Relaxed structures from a DFT study of SiH3Cl adsorbed on bare α-Al2O3(0001)

They can include metastable forms and reference structures, such as a clean host or a free molecule. Learned potentials proposed many of the starting structures, and made any amorphous part.

A slab (Al56ClH3O84Si), relaxed in r2SCAN+rVV10 with the first 35 atoms held:
145
Lattice="12.5758 0 0 -6.2879 10.891 0 0 0 24" pbc="T T F"
Al 0.001 0 5
Al 8.085 1.556 5
Al 3.594 3.112 5
Al -0.897 4.668 5
Al 7.187 6.224 5
Al 2.696 7.78 5
Al -1.796 9.335 5
O 11.002 0.59 5.137
O 1.299 1.069 5.137
O 3.871 1.453 5.137
O 6.511 2.146 5.137
O 9.383 2.625 5.137
O -0.621 3.009 5.137
O 2.019 3.702 5.137
O 4.892 4.181 5.137
O 7.464 4.565 5.137
O -2.472 5.258 5.137
O 0.401 5.737 5.137
O 2.972 6.121 5.137
O 5.612 6.814 5.137
O -4.091 7.293 5.137
O -1.519 7.677 5.137
O 1.121 8.369 5.137
O 3.994 8.848 5.137
O 6.565 9.233 5.137
O -3.37 9.925 5.137
O -0.498 10.404 5.137
O 2.074 10.789 5.137
Al 5.391 1.038 6.002
Al 0.899 2.594 6.002
Al 8.984 4.149 6.002
Al 4.492 5.705 6.002
Al 0.001 7.261 6.002
Al -4.49 8.817 6.002
Al 3.594 10.373 6.002
Al 2.695 0.52 6.284
Al 10.781 2.074 6.284
Al 6.289 3.631 6.283
Al 1.797 5.185 6.284
Al -2.694 6.742 6.283
Al 5.391 8.299 6.283
Al 0.899 9.855 6.283
O 4.277 0.063 7.28
O 6.792 0.561 7.28
O 9.592 0.933 7.281
O -0.216 1.619 7.278
O 2.301 2.117 7.278
O 5.102 2.492 7.282
O 7.869 3.174 7.281
O 10.381 3.673 7.277
O 0.611 4.049 7.28
O 3.382 4.734 7.277
O 5.895 5.229 7.281
O 8.696 5.602 7.28
O -1.111 6.284 7.283
O 1.404 6.785 7.284
O 4.205 7.158 7.282
O 6.972 7.839 7.281
O -3.085 8.338 7.284
O -0.287 8.713 7.282
O 2.478 9.396 7.283
O 4.995 9.895 7.281
O -4.777 10.264 7.276
Al 0.005 0.002 8.172
Al 8.084 1.557 8.176
Al 3.589 3.115 8.173
Al -0.9 4.661 8.174
Al 7.189 6.223 8.176
Al 2.699 7.78 8.178
Al -1.795 9.339 8.177
Al 5.387 1.042 8.581
Al 0.9 2.592 8.603
Al 8.984 4.148 8.58
Al 4.494 5.705 8.576
Al 0.001 7.258 8.57
Al -4.49 8.817 8.581
Al 3.596 10.375 8.581
O 8.373 0.105 9.478
O 11.174 0.477 9.474
O 1.115 0.958 9.454
O 3.88 1.663 9.475
O 6.683 2.034 9.476
O 9.201 2.534 9.481
O -0.619 3.227 9.464
O 2.204 3.599 9.458
O 4.709 4.095 9.482
O 7.477 4.772 9.476
O -2.302 5.142 9.477
O 0.219 5.649 9.487
O 2.989 6.326 9.482
O 5.782 6.699 9.482
O 8.301 7.198 9.477
O -1.497 7.878 9.486
O 1.285 8.25 9.489
O 3.806 8.756 9.477
O 6.578 9.435 9.477
O -3.197 9.811 9.478
O -0.685 10.316 9.475
Al 2.681 0.533 10.474
Al 10.797 2.076 10.476
Al 6.286 3.629 10.474
Al 1.798 5.169 10.471
Al -2.694 6.736 10.475
Al 5.394 8.304 10.475
Al 0.897 9.863 10.477
Al 0.007 0.014 10.75
Al 8.09 1.559 10.757
Al 3.575 3.106 10.754
Al -0.886 4.65 10.756
Al 7.191 6.224 10.757
Al 2.697 7.779 10.761
Al -1.804 9.347 10.758
O 6.965 0.455 11.621
O 9.61 1.144 11.621
O -0.385 1.536 11.601
O 2.446 2.011 11.604
O 5.104 2.7 11.619
O 7.684 3.08 11.621
O -2.011 3.558 11.633
O 0.633 4.23 11.626
O 3.193 4.635 11.625
O 6.075 5.113 11.621
O 8.709 5.807 11.622
O -1.296 6.182 11.614
O 1.573 6.665 11.623
Al -0.006 7.27 11.637
O 4.217 7.367 11.623
O 6.788 7.747 11.621
O -2.915 8.227 11.619
O -0.28 8.934 11.617
O 2.297 9.306 11.621
O 5.174 9.789 11.617
O -4.769 10.479 11.626
O -2.203 10.869 11.621
Al 5.388 1.042 11.749
Al 8.986 4.147 11.737
Al 4.499 5.704 11.697
Al -4.491 8.819 11.745
Al 3.598 10.375 11.744
Al 0.893 2.581 12.016
H 2.222 5.257 13.929
H -0.264 5.457 14
Cl 0.804 2.745 14.39
Si 0.96 4.863 14.56
H 0.997 5.014 16.031

A slab (Al56ClH3O84Si), relaxed in r2SCAN+rVV10 with the first 35 atoms held:
145
Lattice="12.5758 0 0 -6.2879 10.891 0 0 0 24" pbc="T T F"
Al 0.001 0 5
Al 8.085 1.556 5
Al 3.594 3.112 5
Al -0.897 4.668 5
Al 7.187 6.224 5
Al 2.696 7.78 5
Al -1.796 9.335 5
O 11.002 0.59 5.137
O 1.299 1.069 5.137
O 3.871 1.453 5.137
O 6.511 2.146 5.137
O 9.383 2.625 5.137
O -0.621 3.009 5.137
O 2.019 3.702 5.137
O 4.892 4.181 5.137
O 7.464 4.565 5.137
O -2.472 5.258 5.137
O 0.401 5.737 5.137
O 2.972 6.121 5.137
O 5.612 6.814 5.137
O -4.091 7.293 5.137
O -1.519 7.677 5.137
O 1.121 8.369 5.137
O 3.994 8.848 5.137
O 6.565 9.233 5.137
O -3.37 9.925 5.137
O -0.498 10.404 5.137
O 2.074 10.789 5.137
Al 5.391 1.038 6.002
Al 0.899 2.594 6.002
Al 8.984 4.149 6.002
Al 4.492 5.705 6.002
Al 0.001 7.261 6.002
Al -4.49 8.817 6.002
Al 3.594 10.373 6.002
Al 2.703 0.513 6.282
Al 10.77 2.079 6.28
Al 6.293 3.631 6.286
Al 1.802 5.193 6.286
Al -2.697 6.745 6.284
Al 5.388 8.29 6.284
Al 0.9 9.853 6.287
O 4.277 0.062 7.281
O 6.793 0.558 7.276
O 9.604 0.926 7.277
O -0.206 1.606 7.286
O 2.298 2.117 7.292
O 5.106 2.486 7.276
O 7.875 3.174 7.265
O 10.416 3.669 7.291
O 0.597 4.039 7.289
O 3.361 4.711 7.3
O 5.881 5.229 7.274
O 8.702 5.604 7.277
O -1.111 6.304 7.268
O 1.403 6.783 7.281
O 4.198 7.15 7.278
O 6.973 7.85 7.28
O -3.09 8.353 7.281
O -0.282 8.716 7.285
O 2.482 9.394 7.282
O 4.988 9.889 7.28
O -4.781 10.294 7.3
Al 8.084 1.557 8.167
Al 3.626 3.093 8.198
Al -0.903 4.727 8.179
Al 7.181 6.221 8.179
Al 2.698 7.775 8.181
Al -1.788 9.338 8.185
Al 6.257 10.864 8.158
Al 0.897 2.59 8.476
Al 5.403 1.031 8.597
Al 8.979 4.161 8.616
Al 4.488 5.697 8.599
Al 0.007 7.274 8.601
Al -4.471 8.813 8.595
Al 3.579 10.368 8.603
O 9.195 2.507 9.408
O 7.448 4.785 9.432
O -2.248 5.125 9.45
O 8.368 0.105 9.471
O 11.203 0.49 9.49
O 3.892 1.658 9.475
O 6.69 2.033 9.468
O 2.108 3.54 9.545
O 4.686 4.07 9.483
O 0.215 5.639 9.465
O 2.974 6.325 9.485
O 5.783 6.705 9.47
O 8.31 7.198 9.471
O -1.509 7.883 9.481
O 1.308 8.264 9.485
O 3.819 8.748 9.476
O 6.581 9.461 9.46
O -3.191 9.827 9.492
O -0.674 10.304 9.483
O 1.099 1.076 9.608
O -0.516 3.106 9.587
Al 10.677 2.109 10.412
Al 2.75 0.513 10.544
Al 6.34 3.632 10.494
Al 1.78 5.218 10.525
Al -2.697 6.706 10.497
Al 5.393 8.27 10.473
Al 0.917 9.863 10.484
Al 6.302 10.83 10.736
Al 8.085 1.584 10.757
Al 3.639 3.104 10.814
Al -0.929 4.665 10.823
Al 7.227 6.186 10.764
Al 2.704 7.79 10.766
Al -1.779 9.32 10.764
Al 0.959 2.628 11.021
O 6.994 0.452 11.634
O 9.632 1.125 11.576
O 2.47 2.003 11.597
O 5.153 2.685 11.647
O 7.744 3.115 11.564
O 10.5 3.534 11.567
O 0.623 4.225 11.591
O 3.21 4.649 11.618
O 6.07 5.114 11.616
O 8.739 5.741 11.569
O -1.287 6.2 11.645
O 1.578 6.692 11.646
O 4.222 7.365 11.632
O 6.799 7.735 11.606
O -2.898 8.216 11.633
O -0.256 8.921 11.632
O 2.32 9.314 11.641
O 5.172 9.781 11.619
O -4.763 10.438 11.624
O -2.156 10.848 11.654
Al 5.425 1.032 11.845
O -0.323 1.518 11.76
Al 4.507 5.709 11.811
Al 0.002 7.266 11.837
Al -4.472 8.782 11.819
Al 3.606 10.374 11.902
Al 8.985 4.142 12.252
Si -0.585 1.457 13.43
H 10.909 0.447 13.699
H -0.987 2.767 13.949
H 0.648 0.929 14.045
Cl 8.985 4.126 14.389
